Relaxed structures: I-42d CdSiAs2(101) on F-43m AlSb(100)

2 cells of CdSiAs2(101) on 4 of AlSb(100), with [010] along [001]; the film is strained by +4.5% and −0.6% in the plane and −1.5% along its normal. The learned potential PET-MAD placed the film on the substrate, for up to three pairs of terminations. DFT then relaxed up to 6 Å on each side of the interface, with the rest of the substrate held and the rest of the film rigid, and the same atoms of each slab alone.

The interface (32 Al, 40 As, 20 Cd, 32 Sb and 20 Si atoms), relaxed in r2SCAN+rVV10:
144
Lattice="4.3594 4.3594 0 -8.7189 8.7189 0 0 0 64" pbc="T T F"
Sb -1.899 4.371 7.481
Sb 1.915 4.372 7.475
Sb -6.259 8.73 7.481
Sb -2.444 8.731 7.475
Al 0.007 0.039 8.213
Al -4.352 4.399 8.213
Al -2.176 2.189 9.061
Al -6.535 6.549 9.061
Al -2.163 6.553 9.061
Al -6.523 10.913 9.061
Sb 0.01 2.143 10.652
Sb -4.349 6.503 10.652
Sb 0.01 6.577 10.658
Sb -4.35 10.936 10.658
Al 0 0 12.191
Al -4.359 4.359 12.191
Al 0 4.359 12.191
Al -4.359 8.719 12.191
Sb -2.18 4.359 13.732
Sb 2.18 4.359 13.732
Sb -6.539 8.719 13.732
Sb -2.18 8.719 13.732
Al -2.18 2.18 15.273
Al 2.18 2.18 15.273
Al -6.539 6.539 15.273
Al -2.18 6.539 15.273
Sb 0 2.18 16.815
Sb -4.359 6.539 16.815
Sb 0 6.539 16.815
Sb -4.359 10.899 16.815
Al 0 0 18.356
Al -4.359 4.359 18.356
Al 0 4.359 18.356
Al -4.359 8.719 18.356
Sb -2.18 4.359 19.897
Sb 2.18 4.359 19.897
Sb -6.539 8.719 19.897
Sb -2.18 8.719 19.897
Al -2.18 2.18 21.439
Al 2.18 2.18 21.439
Al -6.539 6.539 21.439
Al -2.18 6.539 21.439
Sb 0 2.18 22.98
Sb -4.359 6.539 22.98
Sb 0 6.539 22.98
Sb -4.359 10.899 22.98
Al 0 0 24.521
Al -4.359 4.359 24.521
Al 0 4.359 24.521
Al -4.359 8.719 24.521
Sb -2.195 8.628 25.995
Sb -2.179 4.3 26.057
Sb 2.191 4.447 26.063
Sb -6.543 8.738 26.122
Al -2.201 10.775 27.506
Al 2.169 2.314 27.605
Al -2.187 6.47 27.567
Al 2.15 6.562 27.723
Sb -4.411 6.219 28.992
Sb 0.059 2.228 29.145
Sb -4.355 10.536 29.142
Sb -0.106 6.602 29.215
Al -5.011 8.204 30.491
Al -0.349 4.411 30.565
Cd -0.721 8.655 30.99
As -7.452 7.517 31.063
Cd 0.58 1.226 31.738
As 2.4 5.895 32.277
As -3.439 8.293 32.368
Si -1.601 3.873 32.691
Si -3.756 10.59 32.915
As -3.854 4.5 33.291
As -6.119 10.976 33.297
Si -4.292 6.713 34.018
Si 2.085 4.449 34.081
As -0.239 4.566 34.525
As -6.613 6.895 34.604
Cd -0.447 7.159 35.2
Cd -7.05 9.42 35.278
As 3.423 4.981 35.952
As -3.041 7.188 35.962
Cd -0.976 3.23 36.604
Cd -3.156 9.769 36.604
As -3.486 3.563 37.434
As -5.666 10.102 37.434
Si 2.883 3.728 37.876
Si -3.656 5.907 37.876
As 0.642 4.164 38.514
As -5.897 6.343 38.514
Si 0.197 6.408 39.144
Si -6.342 8.588 39.144
As 0.036 0.044 39.589
As -2.143 6.583 39.589
Cd -0.303 2.549 40.423
Cd -2.483 9.088 40.423
As 1.458 6.965 41.066
As -5.081 9.145 41.066
Cd -2.947 5.2 41.715
Cd -5.126 11.739 41.715
As 1.082 3.354 42.545
As -5.457 5.534 42.545
Si 0.913 5.698 42.987
Si -5.627 7.878 42.987
As -1.328 6.134 43.625
As -7.868 8.314 43.625
Si 0.406 1.84 44.254
Si -1.774 8.379 44.254
As -1.934 2.015 44.7
As -4.114 8.554 44.7
Cd -2.273 4.52 45.534
Cd -4.453 11.059 45.534
As 1.668 2.397 46.176
As -0.512 8.936 46.176
Cd 1.622 4.991 46.826
Cd -4.917 7.171 46.826
As -0.888 5.325 47.656
As -7.428 7.504 47.656
Si 1.122 1.129 48.098
Si -1.058 7.669 48.098
As -1.119 1.566 48.736
As -3.299 8.105 48.736
Si -1.565 3.81 49.365
Si -3.744 10.349 49.365
As -3.905 3.985 49.811
As -6.084 10.524 49.811
Cd 2.295 4.311 50.645
Cd -4.244 6.49 50.645
As -0.312 4.347 51.304
As -2.466 10.915 51.251
Cd -0.371 6.959 51.906
Cd -6.737 9.113 52.014
As -0.593 0.745 52.735
As -2.867 7.326 52.725
Si -0.898 3.076 53.235
Si -2.991 9.697 53.183
As -3.14 3.543 53.848
Si 2.739 3.419 53.924
As -5.194 9.992 54.069
Si -3.545 5.848 54.5
As -5.895 6.29 54.849
As 0.668 3.482 54.99
Cd -0.047 6.001 55.245
Cd -2.026 8.475 56.037
As -2.384 6.049 56.536

The strained slab of I-42d CdSiAs2(101) alone (40 As, 20 Cd and 20 Si atoms), relaxed in r2SCAN+rVV10:
80
Lattice="4.3594 4.3594 0 -8.7189 8.7189 0 0 0 40.32" pbc="T T F"
As -3.632 11.543 7.228
Cd -5.557 7.552 7.709
Cd 0.678 0.787 8.536
As 2.528 5.902 8.829
As -3.395 8.067 8.93
Si -3.839 10.419 9.288
As -4.044 4.405 9.722
Si -1.904 3.595 9.937
As -6.146 10.808 9.901
Si 2.123 4.314 10.555
Si -4.357 6.612 10.594
As -0.199 4.665 11.041
As -6.725 6.74 11.064
Cd -0.578 7.234 11.765
Cd -7.086 9.241 11.865
As 3.372 4.921 12.477
As -3.135 7.129 12.529
Cd -1.024 3.177 13.143
Cd -3.204 9.717 13.143
As 0.825 7.871 13.973
As -5.714 10.05 13.973
Si 2.835 3.675 14.415
Si -3.704 5.855 14.415
As 0.594 4.112 15.053
As -5.945 6.291 15.053
Si 0.149 6.356 15.683
Si -6.39 8.536 15.683
As 4.348 4.352 16.128
As -2.191 6.531 16.128
Cd -0.351 2.497 16.962
Cd -2.53 9.036 16.962
As 1.411 6.913 17.604
As -5.129 9.093 17.604
Cd -2.994 5.148 18.254
Cd -5.174 11.687 18.254
As 1.034 3.302 19.084
As -1.145 9.841 19.084
Si 0.865 5.646 19.526
Si -5.674 7.826 19.526
As -1.376 6.082 20.164
As -7.915 8.262 20.164
Si 0.358 1.788 20.793
Si -1.822 8.327 20.793
As 2.377 6.322 21.239
As -4.162 8.502 21.239
Cd -2.321 4.468 22.073
Cd -4.501 11.007 22.073
As 1.62 2.344 22.715
As -0.56 8.884 22.715
Cd 1.574 4.939 23.365
Cd -4.965 7.119 23.365
As -0.936 5.273 24.195
As -3.116 11.812 24.195
Si 1.074 1.077 24.637
Si -1.106 7.617 24.637
As -1.167 1.514 25.275
As -3.347 8.053 25.275
Si -1.613 3.758 25.904
Si -3.792 10.297 25.904
As 0.407 8.293 26.35
As -6.132 10.472 26.35
Cd 2.247 4.259 27.184
Cd -4.292 6.438 27.184
As -0.36 4.295 27.843
As -2.513 10.863 27.79
Cd -0.419 6.907 28.445
Cd -6.784 9.061 28.553
As -0.64 0.693 29.274
As -2.915 7.274 29.265
Si -3.039 9.645 29.722
Si -0.946 3.024 29.774
As -3.188 3.491 30.387
Si 2.691 3.367 30.463
As -5.242 9.939 30.609
Si -3.592 5.796 31.039
As -5.943 6.238 31.388
As 0.62 3.43 31.529
Cd -0.095 5.949 31.784
Cd -2.074 8.423 32.576
As -2.432 5.997 33.075

The interface (32 Al, 40 As, 20 Cd, 32 Sb and 20 Si atoms), relaxed in r2SCAN+rVV10:
144
Lattice="4.3594 4.3594 0 -8.7189 8.7189 0 0 0 64" pbc="T T F"
Sb 2.084 4.363 6.574
Sb -2.275 8.722 6.574
Al 2.192 2.814 8.588
Al 2.197 5.917 8.582
Al -2.167 7.173 8.588
Al -2.163 10.276 8.582
Sb 0.013 2.181 9.983
Sb -4.346 6.54 9.983
Sb 0.017 6.556 9.977
Sb -4.342 10.915 9.977
Al -4.339 4.366 11.54
Al -0.022 4.369 11.528
Al -8.699 8.725 11.54
Al -4.381 8.729 11.528
Sb -2.18 4.359 13.068
Sb 2.18 4.359 13.068
Sb -6.539 8.719 13.068
Sb -2.18 8.719 13.068
Al -2.18 2.18 14.609
Al 2.18 2.18 14.609
Al -6.539 6.539 14.609
Al -2.18 6.539 14.609
Sb 0 2.18 16.151
Sb -4.359 6.539 16.151
Sb 0 6.539 16.151
Sb -4.359 10.899 16.151
Al 0 0 17.692
Al -4.359 4.359 17.692
Al 0 4.359 17.692
Al -4.359 8.719 17.692
Sb -2.18 4.359 19.233
Sb 2.18 4.359 19.233
Sb -6.539 8.719 19.233
Sb -2.18 8.719 19.233
Al -2.18 2.18 20.774
Al 2.18 2.18 20.774
Al -6.539 6.539 20.774
Al -2.18 6.539 20.774
Sb 0 2.18 22.316
Sb -4.359 6.539 22.316
Sb 0 6.539 22.316
Sb -4.359 10.899 22.316
Al 0 0 23.857
Al -4.359 4.359 23.857
Al 0 4.359 23.857
Al -4.359 8.719 23.857
Sb -2.18 4.359 25.398
Sb 2.18 4.359 25.398
Sb -6.539 8.719 25.398
Sb -2.18 8.719 25.398
Al 2.111 6.569 26.897
Al -6.546 10.865 26.863
Al -6.489 6.525 26.982
Al -2.116 6.563 27.003
Sb -0.042 2.183 28.333
Sb -4.418 10.831 28.402
Sb -4.279 6.535 28.581
Sb 0.093 6.552 28.637
Al 3.558 4.343 29.684
Al 0.737 4.219 29.898
Al -4.757 8.734 30.066
Al -3.916 4.402 30.214
Sb -7.275 9.07 31.113
Sb -1.41 4.119 31.649
Cd 2.49 2.873 31.858
As -3.771 9.742 32.04
Cd -1.203 9.114 32.172
As -0.719 6.364 33.075
Si 1.807 6.547 33.537
As -7.024 9.168 33.731
Si -4.704 8.632 33.855
As 2.269 4.222 34.119
As -4.35 6.284 34.176
Si -2.168 5.807 34.949
Si -4.294 12.368 35.006
As -2.02 3.495 35.429
As -4.05 10.078 35.598
Cd 0.584 3.204 36.088
Cd -1.499 9.722 36.173
As -1.607 7.108 36.85
As 0.555 0.62 36.903
Cd 0.985 7.039 37.526
Cd -5.554 9.219 37.526
As 1.319 4.529 38.356
As -5.22 6.708 38.356
Si 3.663 4.359 38.798
Si -2.876 6.539 38.798
As -2.44 4.298 39.436
As -4.62 10.837 39.436
Si -0.195 3.852 40.066
Si -2.375 10.391 40.066
As -0.02 1.512 40.511
As -2.2 8.051 40.511
Cd 0.305 7.712 41.346
Cd -6.234 9.892 41.346
As 0.361 5.114 41.988
As -6.178 7.294 41.988
Cd 2.956 5.068 42.637
Cd -3.583 7.248 42.637
As -3.25 4.738 43.467
As -5.429 11.277 43.467
Si -0.906 4.568 43.909
Si -3.085 11.107 43.909
As -0.469 2.327 44.547
As -2.649 8.866 44.547
Si 1.775 1.882 45.176
Si -0.405 8.421 45.176
As -0.23 6.081 45.622
As -6.769 8.261 45.622
Cd 2.276 5.742 46.456
Cd -4.264 7.921 46.456
As 2.332 3.144 47.098
As -4.207 5.323 47.098
Cd -1.613 5.278 47.748
Cd -3.792 11.817 47.748
As -1.279 2.767 48.578
As -3.459 9.306 48.578
Si 1.065 2.598 49.02
Si -1.115 9.137 49.02
As -0.679 6.896 49.658
As -7.218 9.075 49.658
Si 1.566 6.45 50.287
Si -4.973 8.63 50.287
As 1.741 4.11 50.733
As -4.798 6.29 50.733
Cd -2.293 5.951 51.567
Cd -4.473 12.49 51.567
As -2.257 3.344 52.226
As -4.407 9.909 52.173
Cd 0.355 3.284 52.828
Cd -1.85 9.997 52.936
As 0.722 0.789 53.648
As -1.499 7.422 53.657
Si -5.625 9.384 54.105
Si 0.832 7.117 54.157
As 1.298 4.875 54.77
Si -3.184 6.394 54.846
As -5.331 7.18 54.992
Si 3.604 4.47 55.422
As -4.673 10.839 55.771
As -3.122 4.324 55.913
Cd -0.603 3.609 56.167
Cd -6.848 10.348 56.959
As -0.555 1.272 57.458
